Relaxed point defects in WMo (Cmmm)

Each is one defect in a periodic cell, named by the atoms that it adds and removes. Nearby atoms may have rearranged, and its site needn't be the most stable one. Unless it was free, the lattice is the bulk crystal's, which may come from another functional.

One W vacancy (Mo24W23), relaxed in PBEsol:
47
Lattice="9.4241 0 0 3.1414 0 -8.8856 0 8.8944 -4.4428" pbc="T T T"
Mo 4.709 4.449 -11.107
Mo 3.141 6.7 -11.122
Mo 6.276 6.676 -11.103
Mo 9.428 6.672 -11.11
W 6.261 0.001 -8.884
W 4.698 2.204 -8.883
W 7.854 2.219 -8.888
W 11.009 2.202 -8.886
W 3.141 4.44 -8.889
W 6.275 4.434 -8.884
W 9.431 4.437 -8.884
W 4.71 6.666 -8.879
W 7.853 6.666 -8.892
W 10.996 6.661 -8.885
W 9.43 8.893 -8.892
Mo 4.695 0 -6.686
Mo 7.854 0.001 -6.663
Mo 11.007 -0.001 -6.674
Mo 3.141 2.2 -6.675
Mo 6.276 2.218 -6.661
Mo 9.429 2.219 -6.671
Mo 1.571 4.447 -6.664
Mo 7.854 4.441 -6.671
Mo 4.711 4.454 -6.657
Mo 3.137 6.675 -6.657
Mo 6.29 6.676 -6.667
Mo 9.424 6.695 -6.654
Mo 4.711 8.893 -6.666
W 3.136 0.001 -4.436
W 6.283 0 -4.443
W 1.57 2.234 -4.443
W 4.712 2.228 -4.436
W 7.856 2.229 -4.449
W 3.135 4.457 -4.444
W 6.29 4.461 -4.445
W 9.425 4.454 -4.439
W 1.556 6.692 -4.442
W 4.712 6.675 -4.441
W 7.867 6.691 -4.445
W 6.304 8.893 -4.444
Mo 1.559 0.001 -2.211
Mo 7.87 0 -2.199
Mo 3.137 2.222 -2.219
Mo 6.289 2.219 -2.226
Mo 9.425 2.194 -2.207
Mo 4.712 4.447 -2.221
Mo 7.856 4.446 -2.222

One Mo vacancy (Mo23W24), relaxed in PBEsol:
47
Lattice="9.4241 0 0 3.1414 0 -8.8856 0 8.8944 -4.4428" pbc="T T T"
Mo 4.713 4.45 -11.103
Mo 7.849 4.458 -11.109
Mo 11 4.464 -11.108
Mo 3.149 6.69 -11.108
Mo 6.275 6.691 -11.107
Mo 9.424 6.676 -11.106
Mo 11.02 8.893 -11.108
W 3.158 -0.001 -8.865
W 6.268 0.001 -8.88
W 4.713 2.204 -8.863
W 7.849 2.221 -8.886
W 11 2.219 -8.892
W 3.142 4.446 -8.886
W 6.282 4.449 -8.885
W 9.424 4.447 -8.886
W 4.711 6.69 -8.908
W 7.848 6.676 -8.879
W 10.999 6.674 -8.885
Mo 7.828 0.001 -6.663
Mo 3.149 2.203 -6.664
Mo 6.275 2.205 -6.663
Mo 9.424 2.218 -6.665
Mo 1.575 4.436 -6.663
Mo 4.712 4.445 -6.668
Mo 7.849 4.43 -6.663
Mo 3.142 6.66 -6.663
Mo 6.28 6.669 -6.659
Mo 9.424 6.673 -6.67
W 6.266 0.001 -4.463
W 4.712 2.207 -4.46
W 3.156 -0.001 -4.449
W 9.424 0 -4.442
W 1.575 2.219 -4.446
W 7.847 2.219 -4.437
W 3.141 4.447 -4.443
W 9.425 4.441 -4.448
W 6.282 4.453 -4.437
W 1.571 6.687 -4.425
W 4.708 6.675 -4.439
W 7.86 6.676 -4.448
Mo 1.577 0 -2.226
Mo 4.706 0 -2.217
Mo 7.853 0 -2.221
Mo 3.14 2.234 -2.222
Mo 6.283 2.222 -2.216
Mo 9.427 2.225 -2.226
W 6.283 0 -0.001
